Relaxed point defects in ZnSiN2 (P-4m2)

Each is one defect in a periodic cell, named by the atoms that it adds and removes. Nearby atoms may have rearranged, and its site needn't be the most stable one. Unless it was free, the lattice is the bulk crystal's, which may come from another functional.

One interstitial Ar atom (ArN38Si19Zn19), loosely relaxed in r2SCAN:
77
Lattice="-5.9685 5.9685 -4.5728 0 -8.9527 -4.5728 -2.9842 -2.9842 9.1455" pbc="T T T"
N -6.03 -1.436 -7.695
Si -4.473 -4.486 -6.807
N -4.449 -2.968 -5.926
Zn -2.972 -2.983 -4.566
Zn -5.944 -2.888 -4.628
Zn -5.964 3.026 -4.57
Zn -2.973 -5.962 -4.549
Zn -5.941 0.052 -4.546
N -5.871 -4.351 -3.351
N -2.975 -7.452 -3.211
N -2.951 -4.465 -3.226
N -5.962 -1.454 -3.239
N -2.997 -1.495 -3.241
N -5.969 1.529 -3.206
N -6.058 4.425 -3.11
Si -7.449 -4.415 -2.498
Si -1.477 -4.458 -2.276
Si -4.469 -4.438 -2.327
Si -7.439 -1.486 -2.29
Si -4.473 -1.494 -2.303
Si -1.494 -1.519 -2.319
Si -4.476 1.508 -2.277
Si -1.53 -7.413 -2.202
N -4.471 -5.953 -1.394
N -7.444 -3.002 -1.389
N -4.477 -0.007 -1.37
N -1.512 -0.004 -1.389
N -1.534 -8.926 -1.294
N -1.494 -5.919 -1.286
N -4.466 -2.973 -1.338
N -1.497 -2.975 -1.323
N -7.449 -0.013 -1.342
N -4.464 2.979 -1.316
Zn -3.069 -8.854 -0.026
Zn -5.969 -3.016 -0.014
Zn -2.988 -2.964 0.02
Zn -5.954 -0.097 -0.046
Zn -3.121 0.003 0.019
Zn -5.955 2.993 0.046
Ar -7.466 -5.99 0.122
Zn -2.873 -5.909 0.054
Zn -5.292 -5.972 0.313
Zn -0.692 0.003 0.322
N -5.893 1.384 1.211
N -5.976 -1.527 1.349
N -5.89 -7.523 1.437
N -2.979 -7.421 1.37
N -5.88 -4.412 1.434
N -2.968 -4.435 1.396
N -3.003 -1.485 1.386
Si -7.464 1.451 2.076
Si -4.507 1.485 2.247
Si -7.442 -4.451 2.328
Si -1.474 -4.461 2.338
Si -7.458 -1.489 2.294
Si -4.505 -1.483 2.317
Si -4.433 -7.494 2.375
Si -4.43 -4.422 2.39
Si -1.548 -1.523 2.405
N -7.451 2.995 2.507
N -7.47 0.034 3.189
N -4.524 0.029 3.22
N -4.443 -8.982 3.297
N -4.462 -5.968 3.257
N -7.451 -2.964 3.262
N -1.521 -3.007 3.323
N -4.46 -2.936 3.299
Zn -2.977 -6.056 4.547
Zn -2.935 -8.997 4.584
Zn -5.964 -2.963 4.605
Zn -6.005 0.022 4.57
Zn -3 -2.972 4.671
N -3.072 -4.59 5.815
N -3.069 -1.359 5.823
N -2.972 -7.494 5.93
N -5.985 -1.469 5.924
Si -4.472 -1.463 6.839

One interstitial Ar atom (ArN38Si19Zn19, charge +2, atomic moments summing to 1.5 μB), relaxed in r2SCAN:
77
Lattice="-5.9685 5.9685 -4.5728 0 -8.9527 -4.5728 -2.9842 -2.9842 9.1455" pbc="T T T"
N -6.011 -1.438 -7.713
Si -4.471 -4.478 -6.808
N -4.45 -2.966 -5.924
Zn -2.977 -2.971 -4.563
Zn -5.939 -2.866 -4.64
Zn -5.981 3.02 -4.556
Zn -2.971 -5.953 -4.548
Zn -5.947 0.055 -4.547
N -5.891 -4.363 -3.342
N -2.973 -7.444 -3.21
N -2.96 -4.459 -3.224
N -5.965 -1.457 -3.235
N -2.991 -1.482 -3.236
N -5.967 1.53 -3.207
N -6.028 4.446 -3.128
Si -7.447 -4.254 -2.555
Si -4.455 -4.427 -2.313
Si -1.484 -4.449 -2.276
Si -7.444 -1.453 -2.291
Si -4.47 -1.485 -2.301
Si -1.509 -1.513 -2.304
Si -4.473 1.513 -2.28
Si -1.519 -7.402 -2.206
N -4.53 -5.947 -1.397
N -7.444 -2.98 -1.377
N -4.467 0.004 -1.362
N -1.453 0.003 -1.388
N -1.525 -8.92 -1.3
N -1.499 -5.912 -1.293
N -4.472 -2.967 -1.34
N -1.492 -2.965 -1.324
N -7.452 0.006 -1.338
N -4.454 2.985 -1.316
Ar -7.468 -5.981 -0.126
Zn -5.949 -0.098 -0.06
Zn -3.057 -8.835 -0.041
Zn -5.952 -2.997 -0.001
Zn -2.988 -2.957 0.019
Zn -3.111 0.007 0.021
Zn -5.948 3 -0.009
Zn -2.871 -5.904 0.051
Zn -5.285 -5.954 0.352
Zn -0.694 0.013 0.361
N -5.908 1.41 1.225
N -5.976 -1.505 1.348
N -5.913 -7.5 1.424
N -2.985 -7.425 1.365
N -5.909 -4.414 1.419
N -2.978 -4.432 1.387
N -2.994 -1.477 1.381
Si -7.462 1.293 2.022
Si -1.48 -4.454 2.321
Si -7.447 -4.449 2.33
Si -7.459 -1.511 2.295
Si -4.497 -1.475 2.311
Si -4.485 1.49 2.261
N -7.448 2.996 2.278
Si -4.447 -7.483 2.372
Si -4.444 -4.417 2.378
Si -1.533 -1.51 2.388
N -7.468 0.021 3.205
N -4.522 0.033 3.223
N -4.443 -8.972 3.287
N -4.471 -5.956 3.256
N -7.456 -2.966 3.264
N -1.517 -2.996 3.306
N -4.473 -2.932 3.29
Zn -2.991 -6.06 4.531
Zn -2.952 -8.978 4.593
Zn -5.971 -2.956 4.605
Zn -3.006 -2.968 4.612
Zn -5.988 0.02 4.583
N -3.054 -4.564 5.825
N -3.048 -1.374 5.832
N -2.974 -7.473 5.928
N -5.976 -1.464 5.927
Si -4.485 -1.456 6.854

One interstitial Ar atom (ArN38Si19Zn19, charge -2), loosely relaxed in r2SCAN:
77
Lattice="-5.9685 5.9685 -4.5728 0 -8.9527 -4.5728 -2.9842 -2.9842 9.1455" pbc="T T T"
N -6.021 -1.424 -7.692
Si -4.472 -4.502 -6.822
N -4.455 -2.967 -5.935
Zn -2.977 -2.981 -4.573
Zn -5.952 -2.87 -4.632
Zn -5.945 3.029 -4.557
Zn -2.967 -5.953 -4.547
Zn -5.969 0.059 -4.533
N -5.881 -4.331 -3.367
N -3.005 -7.438 -3.223
N -2.948 -4.451 -3.229
N -3 -1.507 -3.239
N -5.94 -1.445 -3.231
N -5.958 1.525 -3.191
N -6.045 4.425 -3.116
Si -7.455 -4.406 -2.525
Si -4.478 -4.456 -2.345
Si -1.49 -4.464 -2.266
Si -7.415 -1.506 -2.286
Si -4.462 -1.495 -2.295
Si -1.493 -1.514 -2.328
Si -4.462 1.511 -2.273
Si -1.549 -7.436 -2.232
N -4.521 -5.954 -1.448
N -7.428 -3.018 -1.381
N -4.454 -0.009 -1.356
N -1.491 -0.006 -1.411
N -1.543 -8.924 -1.287
N -1.531 -5.935 -1.282
N -4.468 -2.982 -1.338
N -1.492 -2.972 -1.317
N -7.436 -0.019 -1.342
N -4.458 2.974 -1.301
Zn -3.078 -8.841 -0.034
Zn -5.972 -3.036 0.004
Zn -2.992 -2.969 0.022
Zn -5.948 -0.117 -0.042
Zn -3.089 -0.004 0.049
Ar -7.445 -5.982 0.087
Zn -2.887 -5.907 0.122
Zn -5.935 3.003 0.063
Zn -5.215 -5.961 0.358
Zn -0.719 0.012 0.354
N -5.926 1.367 1.186
N -5.905 -7.531 1.436
N -2.934 -7.461 1.388
N -5.906 -4.399 1.45
N -2.913 -4.392 1.428
N -5.982 -1.531 1.358
N -3.034 -1.509 1.397
Si -7.479 1.443 2.045
Si -4.536 1.507 2.22
Si -4.423 -7.468 2.341
Si -7.449 -4.426 2.326
Si -7.469 -1.492 2.296
Si -4.519 -1.498 2.326
Si -4.422 -4.454 2.356
Si -1.45 -4.445 2.359
Si -1.551 -1.502 2.381
N -7.473 2.995 2.46
N -7.48 0.039 3.177
N -4.539 0.035 3.209
N -4.433 -8.971 3.285
N -4.45 -5.975 3.281
N -4.468 -2.96 3.299
N -1.501 -2.98 3.337
N -7.464 -2.95 3.297
Zn -2.92 -9.005 4.587
Zn -2.96 -6.078 4.558
Zn -5.958 -2.964 4.621
Zn -6.025 0.039 4.571
Zn -3.003 -2.97 4.666
N -3.082 -4.597 5.798
N -3.078 -1.353 5.804
N -2.989 -7.507 5.943
N -5.979 -1.461 5.924
Si -4.467 -1.467 6.831

One interstitial Ar atom (ArN38Si19Zn19, charge -1, atomic moments summing to 0.5 μB), loosely relaxed in r2SCAN:
77
Lattice="-5.9685 5.9685 -4.5728 0 -8.9527 -4.5728 -2.9842 -2.9842 9.1455" pbc="T T T"
N -6.024 -1.427 -7.692
Si -4.472 -4.493 -6.817
N -4.451 -2.968 -5.931
Zn -2.974 -2.983 -4.569
Zn -5.947 -2.88 -4.63
Zn -5.955 3.027 -4.563
Zn -2.969 -5.958 -4.547
Zn -5.954 0.054 -4.541
N -5.873 -4.343 -3.359
N -2.992 -7.442 -3.214
N -2.948 -4.458 -3.226
N -2.997 -1.503 -3.24
N -5.951 -1.449 -3.235
N -5.963 1.526 -3.198
N -6.051 4.422 -3.111
Si -7.45 -4.412 -2.511
Si -1.482 -4.461 -2.272
Si -4.472 -4.446 -2.335
Si -7.429 -1.494 -2.29
Si -4.467 -1.494 -2.3
Si -1.492 -1.516 -2.324
Si -4.467 1.51 -2.274
Si -1.538 -7.426 -2.217
N -4.49 -5.953 -1.415
N -7.435 -3.009 -1.388
N -4.464 -0.008 -1.363
N -1.497 -0.006 -1.403
N -1.538 -8.926 -1.289
N -1.511 -5.928 -1.285
N -4.466 -2.977 -1.338
N -1.493 -2.974 -1.321
N -7.442 -0.015 -1.343
N -4.46 2.978 -1.309
Zn -3.073 -8.847 -0.028
Zn -5.971 -3.025 -0.005
Zn -2.989 -2.966 0.021
Zn -5.951 -0.107 -0.044
Zn -3.106 0.002 0.038
Ar -7.465 -5.989 0.107
Zn -2.887 -5.909 0.076
Zn -5.945 2.996 0.052
Zn -5.266 -5.962 0.332
Zn -0.717 0.007 0.345
N -5.908 1.375 1.199
N -5.895 -7.523 1.436
N -2.96 -7.436 1.376
N -5.891 -4.407 1.441
N -2.945 -4.418 1.409
N -5.98 -1.529 1.353
N -3.022 -1.499 1.393
Si -7.471 1.446 2.061
Si -4.522 1.496 2.236
Si -1.464 -4.454 2.345
Si -7.445 -4.439 2.325
Si -7.464 -1.491 2.296
Si -4.514 -1.49 2.322
Si -4.428 -7.483 2.36
Si -4.427 -4.434 2.376
Si -1.549 -1.512 2.392
N -7.454 2.995 2.486
N -7.475 0.036 3.183
N -4.532 0.032 3.216
N -4.437 -8.977 3.291
N -4.456 -5.971 3.267
N -7.455 -2.958 3.279
N -1.513 -2.995 3.328
N -4.466 -2.947 3.301
Zn -2.926 -9.002 4.585
Zn -2.969 -6.067 4.552
Zn -5.961 -2.963 4.617
Zn -6.016 0.033 4.571
Zn -3.002 -2.971 4.668
N -3.075 -4.593 5.806
N -3.07 -1.357 5.814
N -2.98 -7.501 5.936
N -5.981 -1.462 5.924
Si -4.468 -1.467 6.835

One interstitial Ar atom (ArN38Si19Zn19, charge +1, atomic moments summing to 0.7 μB), loosely relaxed in r2SCAN:
77
Lattice="-5.9685 5.9685 -4.5728 0 -8.9527 -4.5728 -2.9842 -2.9842 9.1455" pbc="T T T"
N -6.017 -1.443 -7.697
Si -4.473 -4.488 -6.803
N -4.447 -2.973 -5.924
Zn -2.975 -2.98 -4.556
Zn -5.931 -2.873 -4.63
Zn -5.971 3.02 -4.558
Zn -2.976 -5.957 -4.538
Zn -5.943 0.053 -4.537
N -5.858 -4.35 -3.341
N -2.966 -7.449 -3.199
N -2.951 -4.464 -3.212
N -5.966 -1.456 -3.228
N -2.999 -1.494 -3.226
N -5.971 1.529 -3.198
N -6.04 4.434 -3.113
Si -7.443 -4.318 -2.557
Si -1.477 -4.458 -2.266
Si -4.454 -4.43 -2.306
Si -7.445 -1.469 -2.284
Si -4.475 -1.491 -2.291
Si -1.507 -1.525 -2.299
Si -4.478 1.509 -2.271
Si -1.518 -7.411 -2.192
N -4.508 -5.955 -1.387
N -7.446 -2.999 -1.386
N -4.47 -0.002 -1.356
N -1.473 -0.003 -1.378
N -1.524 -8.928 -1.286
N -1.496 -5.92 -1.278
N -4.467 -2.969 -1.324
N -1.497 -2.977 -1.309
N -7.455 -0.006 -1.33
N -4.459 2.979 -1.311
Ar -7.479 -5.985 -0.054
Zn -3.061 -8.847 -0.023
Zn -5.965 -3.01 -0.003
Zn -2.989 -2.962 0.034
Zn -5.951 -0.108 -0.05
Zn -3.116 0.006 0.031
Zn -5.946 2.99 0.032
Zn -2.877 -5.908 0.059
Zn -5.299 -5.963 0.342
Zn -0.7 0.001 0.364
N -5.876 1.381 1.226
N -5.908 -7.511 1.43
N -2.986 -7.423 1.375
N -5.902 -4.419 1.428
N -2.977 -4.438 1.401
N -5.976 -1.523 1.355
N -2.996 -1.481 1.393
Si -7.46 1.344 2.017
N -7.416 2.99 2.226
Si -7.444 -4.453 2.335
Si -1.48 -4.458 2.339
Si -7.458 -1.507 2.299
Si -4.5 -1.485 2.322
Si -4.485 1.477 2.266
Si -4.446 -7.491 2.377
Si -4.443 -4.422 2.389
Si -1.537 -1.523 2.408
N -7.467 0.027 3.194
N -4.518 0.022 3.235
N -4.451 -8.976 3.303
N -4.473 -5.966 3.26
N -7.452 -2.969 3.271
N -1.519 -3.005 3.327
N -4.471 -2.939 3.298
Zn -2.994 -6.066 4.545
Zn -2.946 -8.993 4.592
Zn -5.966 -2.966 4.615
Zn -5.996 0.016 4.582
Zn -3.01 -2.976 4.652
N -3.08 -4.587 5.833
N -3.073 -1.368 5.841
N -2.973 -7.492 5.935
N -5.984 -1.471 5.934
Si -4.485 -1.459 6.858
